Relaxed structures: P6/mmm TaB2(0001) on Pna21 ZnSiN2(010)

10 cells of TaB2(0001) on 3 of ZnSiN2(010), with [1-100] along [100]; the film is strained by −2.1% and −2.3% in the plane and +2.1% along its normal. The learned potential PET-MAD placed the film on the substrate, for up to three pairs of terminations. DFT then relaxed up to 6 Å on each side of the interface, with the rest of the substrate held and the rest of the film rigid, and the same atoms of each slab alone.

The interface (80 B, 72 N, 36 Si, 40 Ta and 36 Zn atoms), relaxed in r2SCAN+rVV10:
264
Lattice="0 5.2289 0 -15.0559 0 0 0 0 44.8" pbc="T T F"
N -14.305 2.886 6.837
N -9.287 2.886 6.837
N -4.268 2.886 6.837
Zn -10.141 4.562 7.149
Zn -5.123 4.562 7.149
Zn -0.104 4.562 7.149
N -12.053 4.673 7.221
N -7.034 4.673 7.221
N -2.015 4.673 7.221
Si -12.77 3.154 7.321
Si -7.751 3.154 7.321
Si -2.733 3.154 7.321
N -12.053 2.047 8.408
N -7.035 2.047 8.408
N -2.016 2.047 8.408
Zn -10.044 2.131 8.515
Zn -5.026 2.131 8.515
Zn -0.007 2.131 8.515
Si -12.558 0.385 8.579
Si -7.54 0.385 8.579
Si -2.521 0.385 8.579
N -14.292 0.284 8.753
N -9.273 0.284 8.753
N -4.255 0.284 8.753
N -11.782 4.958 10.002
N -6.764 4.958 10.002
N -1.745 4.958 10.002
Zn -12.55 3.071 10.19
Zn -7.531 3.071 10.19
Zn -2.512 3.071 10.19
Si -10.041 4.846 10.163
Si -5.022 4.846 10.163
Si -0.004 4.846 10.163
N -14.583 3.169 10.31
N -9.564 3.169 10.31
N -4.546 3.169 10.31
N -14.578 0.561 11.553
N -9.56 0.561 11.553
N -4.541 0.561 11.553
Zn -12.547 0.439 11.729
Zn -7.528 0.439 11.729
Zn -2.51 0.439 11.729
Si -10.038 2.233 11.71
Si -5.019 2.233 11.71
Si 0 2.233 11.71
N -11.776 2.323 11.877
N -6.757 2.323 11.877
N -1.739 2.323 11.877
N -14.285 2.906 13.111
N -9.267 2.906 13.111
N -4.248 2.906 13.111
Si -12.55 2.994 13.275
Si -7.531 2.994 13.275
Si -2.513 2.994 13.275
Zn -10.037 4.792 13.271
Zn -5.018 4.792 13.271
Zn 0 4.792 13.271
N -12.071 4.665 13.442
N -7.052 4.665 13.442
N -2.033 4.665 13.442
N -12.071 2.051 14.667
N -7.052 2.051 14.667
N -2.033 2.051 14.667
Si -12.55 0.38 14.835
Si -7.531 0.38 14.835
Si -2.513 0.38 14.835
Zn -10.037 2.178 14.839
Zn -5.018 2.178 14.839
Zn 0 2.178 14.839
N -14.285 0.291 14.999
N -9.267 0.291 14.999
N -4.248 0.291 14.999
N -11.776 4.938 16.233
N -6.757 4.938 16.233
N -1.739 4.938 16.233
Zn -12.546 3.051 16.393
Zn -7.528 3.051 16.393
Zn -2.509 3.051 16.393
Si -10.041 4.849 16.397
Si -5.022 4.849 16.397
Si -0.003 4.849 16.397
N -14.58 3.178 16.564
N -9.561 3.178 16.564
N -4.543 3.178 16.564
N -14.58 0.563 17.79
N -9.561 0.563 17.79
N -4.543 0.563 17.79
Zn -12.546 0.436 17.961
Zn -7.528 0.436 17.961
Zn -2.509 0.436 17.961
Si -10.041 2.235 17.957
Si -5.022 2.235 17.957
Si -0.003 2.235 17.957
N -11.776 2.323 18.121
N -6.757 2.323 18.121
N -1.739 2.323 18.121
N -14.268 2.921 19.338
N -9.262 2.895 19.367
N -4.259 2.911 19.352
Si -12.534 2.994 19.53
Si -7.53 2.989 19.538
Si -2.522 3.005 19.496
Zn -10.018 4.792 19.531
Zn -5.032 4.794 19.514
Zn -0.003 4.793 19.485
N -2.045 4.672 19.637
N -12.045 4.664 19.68
N -7.059 4.666 19.715
N -12.037 2.047 20.935
N -2.033 2.054 20.869
Si -2.536 0.394 21.014
N -7.062 2.053 20.969
Zn -0.001 2.212 21.042
Si -12.536 0.375 21.066
Si -7.529 0.367 21.123
Zn -10.013 2.172 21.107
Zn -5.021 2.174 21.073
N -14.272 0.349 21.158
N -4.264 0.296 21.23
N -9.266 0.268 21.289
N -1.735 4.905 22.34
N -11.799 4.899 22.482
N -6.713 4.932 22.528
Si -0.019 4.907 22.519
Zn -2.507 3.051 22.561
Zn -12.51 2.94 22.739
Zn -7.494 3.019 22.745
N -14.519 3.271 22.684
Si -10.072 4.854 22.699
Si -4.945 4.857 22.692
N -4.526 3.169 22.769
N -9.57 3.179 22.869
N -14.737 0.683 23.89
N -9.544 0.607 24.032
N -4.313 0.563 24.023
Zn -2.154 0.332 24.131
Si -14.997 2.402 24.117
Zn -7.594 0.092 24.247
Si -4.742 2.221 24.211
N -1.686 2.502 24.246
Zn -12.864 5.194 24.164
Si -10.089 2.228 24.253
N -11.872 2.25 24.693
N -6.39 2.352 24.879
Ta -1.77 3.205 26.115
Ta -0.144 0.539 26.2
Ta -13.652 3.2 26.234
Ta -9.283 0.552 26.302
Ta -3.386 0.579 26.328
Ta -7.717 3.227 26.327
Ta -6.258 0.664 26.408
Ta -10.767 3.218 26.44
Ta -12.185 0.682 26.463
Ta -4.82 3.223 26.465
B -1.722 1.476 27.808
B -0.228 2.352 27.826
B -13.787 1.489 27.911
B -3.217 2.356 27.907
B -3.215 4.107 27.928
B -0.235 4.086 27.855
B -13.789 4.965 27.898
B -1.724 4.977 27.85
B -10.74 1.511 28.015
B -7.77 1.487 27.966
B -4.744 1.505 28.004
B -12.273 2.379 28.007
B -9.243 2.362 27.952
B -6.274 2.361 28.016
B -12.274 4.117 27.984
B -9.252 4.118 27.993
B -6.283 4.108 28.006
B -10.743 4.987 27.996
B -7.77 4.977 27.955
B -4.748 4.98 27.985
Ta -12.281 0.634 29.649
Ta -3.229 0.631 29.64
Ta -0.229 0.631 29.614
Ta -13.795 3.242 29.639
Ta -4.735 3.239 29.645
Ta -1.725 3.229 29.612
Ta -9.251 0.632 29.682
Ta -6.251 0.628 29.666
Ta -10.76 3.249 29.665
Ta -7.764 3.241 29.664
B -13.777 1.499 31.32
B -10.766 1.499 31.32
B -7.755 1.499 31.32
B -4.744 1.499 31.32
B -1.733 1.499 31.32
B -12.272 2.371 31.32
B -9.261 2.371 31.32
B -6.249 2.371 31.32
B -3.238 2.371 31.32
B -0.227 2.371 31.32
B -12.272 4.114 31.32
B -9.261 4.114 31.32
B -6.249 4.114 31.32
B -3.238 4.114 31.32
B -0.227 4.114 31.32
B -13.777 4.985 31.32
B -10.766 4.985 31.32
B -7.755 4.985 31.32
B -4.744 4.985 31.32
B -1.733 4.985 31.32
Ta -12.272 0.628 33.01
Ta -9.261 0.628 33.01
Ta -6.249 0.628 33.01
Ta -3.238 0.628 33.01
Ta -0.227 0.628 33.01
Ta -13.777 3.242 33.01
Ta -10.766 3.242 33.01
Ta -7.755 3.242 33.01
Ta -4.744 3.242 33.01
Ta -1.733 3.242 33.01
B -13.778 1.5 34.692
B -10.767 1.5 34.692
B -7.756 1.5 34.692
B -4.744 1.5 34.692
B -1.733 1.5 34.692
B -12.271 2.371 34.693
B -9.26 2.371 34.693
B -6.248 2.371 34.693
B -3.237 2.371 34.693
B -0.226 2.371 34.693
B -12.272 4.114 34.692
B -9.261 4.114 34.692
B -6.25 4.114 34.692
B -3.239 4.114 34.692
B -0.228 4.114 34.692
B -13.776 4.985 34.693
B -10.765 4.985 34.693
B -7.754 4.985 34.693
B -4.743 4.985 34.693
B -1.732 4.985 34.693
Ta -12.271 0.626 36.375
Ta -9.26 0.626 36.375
Ta -6.249 0.626 36.375
Ta -3.238 0.626 36.375
Ta -0.227 0.626 36.375
Ta -13.777 3.24 36.375
Ta -10.766 3.24 36.375
Ta -7.755 3.24 36.375
Ta -4.744 3.24 36.375
Ta -1.732 3.24 36.375
B -13.775 1.497 38.037
B -10.764 1.497 38.037
B -7.753 1.497 38.037
B -4.742 1.497 38.037
B -1.731 1.497 38.037
B -12.269 2.369 38.038
B -9.258 2.369 38.038
B -6.247 2.369 38.038
B -3.236 2.369 38.038
B -0.224 2.369 38.038
B -12.27 4.111 38.037
B -9.258 4.111 38.037
B -6.247 4.111 38.037
B -3.236 4.111 38.037
B -0.225 4.111 38.037
B -13.775 4.984 38.038
B -10.764 4.984 38.038
B -7.752 4.984 38.038
B -4.741 4.984 38.038
B -1.73 4.984 38.038

The strained slab of P6/mmm TaB2(0001) alone (80 B and 40 Ta atoms), relaxed in r2SCAN+rVV10:
120
Lattice="0 5.2289 0 -15.0559 0 0 0 0 25.6" pbc="T T F"
Ta -12.244 0.609 6.986
Ta -9.233 0.609 6.986
Ta -6.222 0.609 6.986
Ta -3.21 0.609 6.986
Ta -0.199 0.609 6.986
Ta -13.75 3.223 6.986
Ta -10.738 3.223 6.986
Ta -7.727 3.223 6.986
Ta -4.716 3.223 6.986
Ta -1.705 3.223 6.986
B -13.75 1.48 8.534
B -10.738 1.48 8.534
B -7.727 1.48 8.534
B -4.716 1.48 8.534
B -1.705 1.48 8.534
B -12.244 2.352 8.534
B -9.233 2.352 8.534
B -6.222 2.352 8.534
B -3.21 2.352 8.534
B -0.199 2.352 8.534
B -12.244 4.095 8.534
B -9.233 4.095 8.534
B -6.222 4.095 8.534
B -3.21 4.095 8.534
B -0.199 4.095 8.534
B -13.75 4.967 8.534
B -10.738 4.967 8.534
B -7.727 4.967 8.534
B -4.716 4.967 8.534
B -1.705 4.967 8.534
Ta -12.244 0.609 10.22
Ta -9.233 0.609 10.22
Ta -6.222 0.609 10.22
Ta -3.21 0.609 10.22
Ta -0.199 0.609 10.22
Ta -13.75 3.224 10.22
Ta -10.738 3.224 10.22
Ta -7.727 3.224 10.22
Ta -4.716 3.224 10.22
Ta -1.705 3.224 10.22
B -13.75 1.48 11.906
B -10.738 1.48 11.906
B -7.727 1.48 11.906
B -4.716 1.48 11.906
B -1.705 1.48 11.906
B -12.244 2.352 11.906
B -9.233 2.352 11.906
B -6.222 2.352 11.906
B -3.21 2.352 11.906
B -0.199 2.352 11.906
B -12.244 4.095 11.906
B -9.233 4.095 11.906
B -6.222 4.095 11.906
B -3.21 4.095 11.906
B -0.199 4.095 11.906
B -13.75 4.966 11.906
B -10.738 4.966 11.906
B -7.727 4.966 11.906
B -4.716 4.966 11.906
B -1.705 4.966 11.906
Ta -12.244 0.609 13.596
Ta -9.233 0.609 13.596
Ta -6.222 0.609 13.596
Ta -3.21 0.609 13.596
Ta -0.199 0.609 13.596
Ta -13.75 3.223 13.596
Ta -10.738 3.223 13.596
Ta -7.727 3.223 13.596
Ta -4.716 3.223 13.596
Ta -1.705 3.223 13.596
B -13.75 1.481 15.279
B -10.739 1.481 15.279
B -7.728 1.481 15.279
B -4.717 1.481 15.279
B -1.706 1.481 15.279
B -12.243 2.352 15.279
B -9.232 2.352 15.279
B -6.221 2.352 15.279
B -3.21 2.352 15.279
B -0.198 2.352 15.279
B -12.245 4.095 15.279
B -9.233 4.095 15.279
B -6.222 4.095 15.279
B -3.211 4.095 15.279
B -0.2 4.095 15.279
B -13.749 4.966 15.279
B -10.737 4.966 15.279
B -7.726 4.966 15.279
B -4.715 4.966 15.279
B -1.704 4.966 15.279
Ta -12.244 0.607 16.962
Ta -9.233 0.607 16.962
Ta -6.221 0.607 16.962
Ta -3.21 0.607 16.962
Ta -0.199 0.607 16.962
Ta -13.749 3.221 16.962
Ta -10.738 3.221 16.962
Ta -7.727 3.221 16.962
Ta -4.716 3.221 16.962
Ta -1.705 3.221 16.962
B -13.748 1.478 18.623
B -10.736 1.478 18.623
B -7.725 1.478 18.623
B -4.714 1.478 18.623
B -1.703 1.478 18.623
B -12.241 2.35 18.624
B -9.23 2.35 18.624
B -6.219 2.35 18.624
B -3.208 2.35 18.624
B -0.197 2.35 18.624
B -12.242 4.092 18.623
B -9.231 4.092 18.623
B -6.22 4.092 18.623
B -3.208 4.092 18.623
B -0.197 4.092 18.623
B -13.747 4.965 18.624
B -10.736 4.965 18.624
B -7.725 4.965 18.624
B -4.713 4.965 18.624
B -1.702 4.965 18.624

The interface (80 B, 72 N, 36 Si, 40 Ta and 36 Zn atoms), relaxed in r2SCAN+rVV10:
264
Lattice="0 5.2289 0 -15.0559 0 0 0 0 44.8" pbc="T T F"
N -12.035 2.119 6.795
N -7.016 2.119 6.795
N -1.998 2.119 6.795
Zn -10.158 2.077 7.088
Zn -5.139 2.077 7.088
Zn -0.121 2.077 7.088
N -14.257 0.33 7.194
N -9.238 0.33 7.194
N -4.219 0.33 7.194
Si -12.631 0.675 7.302
Si -7.613 0.675 7.302
Si -2.594 0.675 7.302
N -11.761 4.924 8.386
N -6.742 4.924 8.386
N -1.723 4.924 8.386
Zn -12.557 3.094 8.478
Zn -7.538 3.094 8.478
Zn -2.519 3.094 8.478
Si -15.038 4.845 8.55
Si -10.019 4.845 8.55
Si -5.001 4.845 8.55
N -14.577 3.181 8.725
N -9.558 3.181 8.725
N -4.539 3.181 8.725
N -14.584 0.561 9.966
N -9.565 0.561 9.966
N -4.547 0.561 9.966
Si -10.045 2.239 10.123
Si -5.027 2.239 10.123
Si -0.008 2.239 10.123
Zn -12.547 0.447 10.166
Zn -7.528 0.447 10.166
Zn -2.51 0.447 10.166
N -11.784 2.33 10.27
N -6.765 2.33 10.27
N -1.747 2.33 10.27
N -14.29 2.91 11.521
N -9.271 2.91 11.521
N -4.253 2.91 11.521
Si -12.551 2.994 11.675
Si -7.533 2.994 11.675
Si -2.514 2.994 11.675
Zn -10.038 4.793 11.682
Zn -5.019 4.793 11.682
Zn 0 4.793 11.682
N -12.071 4.665 11.846
N -7.052 4.665 11.846
N -2.033 4.665 11.846
N -12.071 2.051 13.071
N -7.052 2.051 13.071
N -2.033 2.051 13.071
Si -12.55 0.38 13.239
Si -7.531 0.38 13.239
Si -2.513 0.38 13.239
Zn -10.037 2.178 13.243
Zn -5.018 2.178 13.243
Zn 0 2.178 13.243
N -14.285 0.291 13.402
N -9.267 0.291 13.402
N -4.248 0.291 13.402
N -11.776 4.938 14.637
N -6.757 4.938 14.637
N -1.739 4.938 14.637
Zn -12.546 3.051 14.797
Zn -7.528 3.051 14.797
Zn -2.509 3.051 14.797
Si -10.041 4.849 14.801
Si -5.022 4.849 14.801
Si -0.003 4.849 14.801
N -14.58 3.178 14.968
N -9.561 3.178 14.968
N -4.543 3.178 14.968
N -14.58 0.563 16.193
N -9.561 0.563 16.193
N -4.543 0.563 16.193
Zn -12.546 0.436 16.365
Zn -7.528 0.436 16.365
Zn -2.509 0.436 16.365
Si -10.041 2.235 16.361
Si -5.022 2.235 16.361
Si -0.003 2.235 16.361
N -11.776 2.323 16.525
N -6.757 2.323 16.525
N -1.739 2.323 16.525
N -14.285 2.906 17.759
N -9.267 2.906 17.759
N -4.248 2.906 17.759
Si -12.55 2.994 17.923
Si -7.531 2.994 17.923
Si -2.513 2.994 17.923
Zn -10.037 4.792 17.919
Zn -5.018 4.792 17.919
Zn 0 4.792 17.919
N -12.071 4.665 18.09
N -7.052 4.665 18.09
N -2.033 4.665 18.09
N -2.028 2.047 19.322
N -12.072 2.057 19.322
N -7.052 2.058 19.314
Si -12.545 0.38 19.472
Si -7.534 0.388 19.483
Si -2.522 0.378 19.462
Zn -15.041 2.165 19.509
Zn -10.03 2.207 19.527
Zn -5.028 2.175 19.475
N -14.285 0.266 19.646
N -4.252 0.29 19.631
N -9.269 0.312 19.656
N -11.759 4.932 20.853
N -1.748 4.902 20.858
N -6.765 4.955 20.88
Zn -2.531 3.047 21.041
Zn -7.53 3.075 21.027
Si -5.043 4.84 21.021
Si -0.009 4.812 21.042
Zn -12.535 3.064 21.056
Si -10.027 4.89 21.076
N -4.554 3.174 21.196
N -14.587 3.152 21.273
N -9.532 3.229 21.28
N -14.623 0.542 22.4
Zn -2.556 0.534 22.425
N -4.523 0.572 22.385
Zn -12.571 0.515 22.466
N -9.563 0.617 22.471
Si -5.076 2.232 22.578
Zn -7.558 0.466 22.652
Si -0.018 2.195 22.677
N -11.721 2.311 22.748
Si -9.979 2.305 22.703
N -6.792 2.321 22.732
N -1.77 2.303 22.795
N -4.349 2.863 23.992
N -14.223 2.671 24.09
Si -7.439 3.115 24.146
N -12.364 4.663 24.108
Zn -10.429 0.007 24.2
Si -2.644 2.72 24.248
Si -12.491 2.945 24.157
N -9.22 2.953 24.186
N -6.884 4.733 24.203
Zn -14.468 4.94 24.218
Zn -4.852 4.929 24.176
N -1.964 4.084 25.102
Ta -14.077 2.206 26.232
Ta -4.93 2.224 26.177
Ta -12.487 4.825 26.219
Ta -6.579 4.831 26.216
Ta -10.98 2.194 26.334
Ta -8.077 2.2 26.428
Ta -9.492 4.786 26.538
Ta -0.575 4.829 26.497
Ta -3.459 4.853 26.485
Ta -1.972 2.276 26.566
B -12.532 1.348 27.932
B -6.501 1.348 27.938
B -12.535 3.08 27.923
B -6.492 3.08 27.921
B -14.005 3.964 27.938
B -5.033 3.971 27.944
B -13.993 0.48 27.951
B -11.047 0.462 27.975
B -7.99 0.456 28.003
B -5.047 0.491 27.962
B -9.528 1.312 28.03
B -0.443 1.345 28.031
B -3.537 1.361 28.011
B -9.524 3.061 28.037
B -3.541 3.098 28.009
B -0.439 3.095 28.04
B -11.044 3.943 27.979
B -7.984 3.93 28.021
B -1.997 0.477 28.065
B -1.997 3.957 28.112
Ta -14.022 2.215 29.704
Ta -11.03 2.207 29.697
Ta -8.004 2.203 29.693
Ta -5.013 2.215 29.703
Ta -1.999 2.216 29.694
Ta -12.521 4.821 29.691
Ta -9.523 4.814 29.688
Ta -6.507 4.826 29.71
Ta -3.51 4.833 29.698
Ta -0.469 4.833 29.707
B -14.035 0.468 31.37
B -11.024 0.468 31.37
B -8.013 0.468 31.37
B -5.002 0.468 31.37
B -1.99 0.468 31.37
B -12.53 1.34 31.37
B -9.518 1.34 31.37
B -6.507 1.34 31.37
B -3.496 1.34 31.37
B -0.485 1.34 31.37
B -12.53 3.083 31.37
B -9.518 3.083 31.37
B -6.507 3.083 31.37
B -3.496 3.083 31.37
B -0.485 3.083 31.37
B -14.035 3.954 31.37
B -11.024 3.954 31.37
B -8.013 3.954 31.37
B -5.002 3.954 31.37
B -1.99 3.954 31.37
Ta -14.035 2.211 33.06
Ta -11.024 2.211 33.06
Ta -8.013 2.211 33.06
Ta -5.002 2.211 33.06
Ta -1.99 2.211 33.06
Ta -12.53 4.825 33.06
Ta -9.518 4.825 33.06
Ta -6.507 4.825 33.06
Ta -3.496 4.825 33.06
Ta -0.485 4.825 33.06
B -14.036 0.469 34.743
B -11.025 0.469 34.743
B -8.014 0.469 34.743
B -5.002 0.469 34.743
B -1.991 0.469 34.743
B -12.529 1.34 34.744
B -9.518 1.34 34.744
B -6.506 1.34 34.744
B -3.495 1.34 34.744
B -0.484 1.34 34.744
B -12.53 3.083 34.743
B -9.519 3.083 34.743
B -6.508 3.083 34.743
B -3.497 3.083 34.743
B -0.486 3.083 34.743
B -14.034 3.954 34.744
B -11.023 3.954 34.744
B -8.012 3.954 34.744
B -5.001 3.954 34.744
B -1.99 3.954 34.744
Ta -14.035 2.209 36.426
Ta -11.024 2.209 36.426
Ta -8.013 2.209 36.426
Ta -5.001 2.209 36.426
Ta -1.99 2.209 36.426
Ta -12.529 4.823 36.426
Ta -9.518 4.823 36.426
Ta -6.507 4.823 36.426
Ta -3.496 4.823 36.426
Ta -0.485 4.823 36.426
B -14.033 0.465 38.087
B -11.022 0.465 38.087
B -8.011 0.465 38.087
B -5 0.465 38.087
B -1.988 0.465 38.087
B -12.527 1.338 38.088
B -9.516 1.338 38.088
B -6.505 1.338 38.088
B -3.494 1.338 38.088
B -0.482 1.338 38.088
B -12.528 3.08 38.087
B -9.516 3.08 38.087
B -6.505 3.08 38.087
B -3.494 3.08 38.087
B -0.483 3.08 38.087
B -14.033 3.952 38.088
B -11.021 3.952 38.088
B -8.01 3.952 38.088
B -4.999 3.952 38.088
B -1.988 3.952 38.088

The interface (80 B, 72 N, 36 Si, 40 Ta and 36 Zn atoms), relaxed in r2SCAN+rVV10:
264
Lattice="0 5.2289 0 -15.0559 0 0 0 0 44.8" pbc="T T F"
N -14.305 2.886 6.973
N -9.287 2.886 6.973
N -4.268 2.886 6.973
Zn -10.141 4.562 7.285
Zn -5.123 4.562 7.285
Zn -0.104 4.562 7.285
N -12.053 4.673 7.357
N -7.034 4.673 7.357
N -2.015 4.673 7.357
Si -12.77 3.154 7.457
Si -7.751 3.154 7.457
Si -2.733 3.154 7.457
N -12.053 2.047 8.544
N -7.035 2.047 8.544
N -2.016 2.047 8.544
Si -12.558 0.385 8.715
Si -7.54 0.385 8.715
Si -2.521 0.385 8.715
Zn -10.044 2.131 8.651
Zn -5.026 2.131 8.651
Zn -0.007 2.131 8.651
N -14.292 0.284 8.889
N -9.273 0.284 8.889
N -4.255 0.284 8.889
N -11.782 4.958 10.137
N -6.764 4.958 10.137
N -1.745 4.958 10.137
Zn -12.55 3.071 10.325
Zn -7.531 3.071 10.325
Zn -2.512 3.071 10.325
Si -10.041 4.846 10.299
Si -5.022 4.846 10.299
Si -0.004 4.846 10.299
N -14.583 3.169 10.446
N -9.564 3.169 10.446
N -4.546 3.169 10.446
N -14.578 0.561 11.689
N -9.56 0.561 11.689
N -4.541 0.561 11.689
Si -10.038 2.233 11.845
Si -5.019 2.233 11.845
Si 0 2.233 11.845
Zn -12.547 0.439 11.864
Zn -7.528 0.439 11.864
Zn -2.51 0.439 11.864
N -11.776 2.323 12.012
N -6.757 2.323 12.012
N -1.739 2.323 12.012
N -14.285 2.906 13.246
N -9.267 2.906 13.246
N -4.248 2.906 13.246
Si -12.55 2.994 13.41
Si -7.531 2.994 13.41
Si -2.513 2.994 13.41
Zn -10.037 4.792 13.406
Zn -5.018 4.792 13.406
Zn 0 4.792 13.406
N -12.071 4.665 13.578
N -7.052 4.665 13.578
N -2.033 4.665 13.578
N -12.071 2.051 14.803
N -7.052 2.051 14.803
N -2.033 2.051 14.803
Si -12.55 0.38 14.97
Si -7.531 0.38 14.97
Si -2.513 0.38 14.97
Zn -10.037 2.178 14.974
Zn -5.018 2.178 14.974
Zn 0 2.178 14.974
N -14.285 0.291 15.134
N -9.267 0.291 15.134
N -4.248 0.291 15.134
N -11.776 4.938 16.369
N -6.757 4.938 16.369
N -1.739 4.938 16.369
Zn -12.546 3.051 16.529
Zn -7.528 3.051 16.529
Zn -2.509 3.051 16.529
Si -10.041 4.849 16.533
Si -5.022 4.849 16.533
Si -0.003 4.849 16.533
N -14.58 3.178 16.7
N -9.561 3.178 16.7
N -4.543 3.178 16.7
N -14.58 0.563 17.925
N -9.561 0.563 17.925
N -4.543 0.563 17.925
Zn -12.546 0.436 18.097
Zn -7.528 0.436 18.097
Zn -2.509 0.436 18.097
Si -10.041 2.235 18.093
Si -5.022 2.235 18.093
Si -0.003 2.235 18.093
N -11.776 2.323 18.256
N -6.757 2.323 18.256
N -1.739 2.323 18.256
N -14.293 2.892 19.506
N -9.262 2.927 19.475
N -4.245 2.896 19.501
Si -7.525 3.02 19.647
Zn -10.058 4.791 19.605
Si -12.555 2.995 19.654
Si -2.509 2.975 19.667
Zn -4.998 4.792 19.663
Zn -0.004 4.784 19.659
N -12.093 4.671 19.805
N -7.024 4.686 19.795
N -2.035 4.651 19.821
N -7.048 2.093 21.048
N -2.018 2.022 21.058
N -12.074 2.057 21.055
N -9.272 0.337 21.236
Si -2.495 0.348 21.229
Si -12.565 0.383 21.199
Si -7.535 0.419 21.167
Zn 0.001 2.14 21.235
Zn -10.015 2.234 21.221
Zn -5.023 2.166 21.227
N -14.292 0.253 21.417
N -4.233 0.286 21.422
N -11.772 4.927 22.56
N -1.697 4.854 22.6
N -6.778 4.976 22.571
Si -10.028 4.989 22.682
Zn -2.501 2.98 22.829
Zn -12.529 3.06 22.776
Zn -7.572 3.126 22.79
Si -15.026 4.771 22.83
Si -5.066 4.822 22.781
N -9.576 3.342 22.91
N -14.535 3.113 23.012
N -4.499 3.176 22.956
N -9.543 0.83 23.87
N -14.442 0.486 24.202
N -4.631 0.526 24.204
Zn -2.567 0.211 24.273
Zn -12.356 0.385 24.3
Zn -7.591 0.565 24.263
Si 0.001 2.128 24.347
Si -5.026 2.232 24.321
Si -10.034 2.386 24.274
N -1.736 2.1 24.426
N -6.723 2.475 24.429
N -11.807 2.358 24.632
B -5.119 0.269 25.825
B -14.26 0.272 25.866
B -2.153 2.111 25.929
B -6.74 2.834 25.936
B -12.652 2.926 25.875
B -11.175 1.993 26.17
B -14.192 2.127 26.205
B -9.636 2.896 26.185
B -3.706 2.902 26.151
B -12.686 4.641 26.215
B -3.604 4.6 26.25
B -6.667 4.676 26.196
B -11.177 0.236 26.291
B -2.152 0.229 26.318
B -8.175 0.265 26.301
B -0.62 2.973 26.35
B -9.685 4.63 26.257
B -0.683 4.636 26.3
B -8.206 1.973 26.42
B -5.151 2.006 26.368
Ta -3.651 1.132 27.845
Ta -12.707 1.156 27.832
Ta -0.653 1.168 27.829
Ta -5.178 3.761 27.829
Ta -9.692 1.123 27.93
Ta -6.667 1.144 27.912
Ta -11.21 3.738 27.865
Ta -8.156 3.744 27.863
Ta -14.203 3.798 27.915
Ta -2.153 3.756 27.924
B -5.154 0.285 29.536
B -6.662 2.9 29.547
B -14.203 0.305 29.551
B -11.197 0.267 29.567
B -8.182 0.267 29.558
B -2.151 0.265 29.556
B -14.2 2.039 29.552
B -11.203 2.01 29.556
B -8.17 2.014 29.579
B -5.16 2.034 29.566
B -2.152 2.002 29.551
B -12.695 2.901 29.551
B -9.682 2.873 29.55
B -3.666 2.884 29.555
B -0.648 2.887 29.577
B -9.69 4.615 29.562
B -6.665 4.643 29.56
B -3.663 4.629 29.556
B -0.639 4.637 29.555
B -12.701 4.652 29.556
Ta -12.693 1.15 31.262
Ta -9.682 1.15 31.262
Ta -6.67 1.15 31.262
Ta -3.659 1.15 31.262
Ta -0.648 1.15 31.262
Ta -14.198 3.765 31.262
Ta -11.187 3.765 31.262
Ta -8.176 3.765 31.262
Ta -5.165 3.765 31.262
Ta -2.154 3.765 31.262
B -14.198 0.279 32.952
B -11.187 0.279 32.952
B -8.176 0.279 32.952
B -5.165 0.279 32.952
B -2.154 0.279 32.952
B -14.198 2.022 32.952
B -11.187 2.022 32.952
B -8.176 2.022 32.952
B -5.165 2.022 32.952
B -2.154 2.022 32.952
B -12.693 2.893 32.952
B -9.682 2.893 32.952
B -6.67 2.893 32.952
B -3.659 2.893 32.952
B -0.648 2.893 32.952
B -12.693 4.636 32.952
B -9.682 4.636 32.952
B -6.67 4.636 32.952
B -3.659 4.636 32.952
B -0.648 4.636 32.952
Ta -12.692 1.149 34.659
Ta -9.681 1.149 34.659
Ta -6.67 1.149 34.659
Ta -3.659 1.149 34.659
Ta -0.647 1.149 34.659
Ta -14.198 3.764 34.659
Ta -11.186 3.764 34.659
Ta -8.175 3.764 34.659
Ta -5.164 3.764 34.659
Ta -2.153 3.764 34.659
B -14.2 0.278 36.312
B -11.188 0.278 36.312
B -8.177 0.278 36.312
B -5.166 0.278 36.312
B -2.155 0.278 36.312
B -14.199 2.022 36.312
B -11.188 2.022 36.312
B -8.177 2.022 36.312
B -5.165 2.022 36.312
B -2.154 2.022 36.312
B -12.694 2.893 36.312
B -9.683 2.893 36.312
B -6.672 2.893 36.312
B -3.66 2.893 36.312
B -0.649 2.893 36.312
B -12.694 4.636 36.312
B -9.682 4.636 36.312
B -6.671 4.636 36.312
B -3.66 4.636 36.312
B -0.649 4.636 36.312
Ta -12.694 1.15 37.881
Ta -9.683 1.15 37.881
Ta -6.672 1.15 37.881
Ta -3.661 1.15 37.881
Ta -0.65 1.15 37.881
Ta -14.2 3.765 37.881
Ta -11.189 3.765 37.881
Ta -8.178 3.765 37.881
Ta -5.166 3.765 37.881
Ta -2.155 3.765 37.881
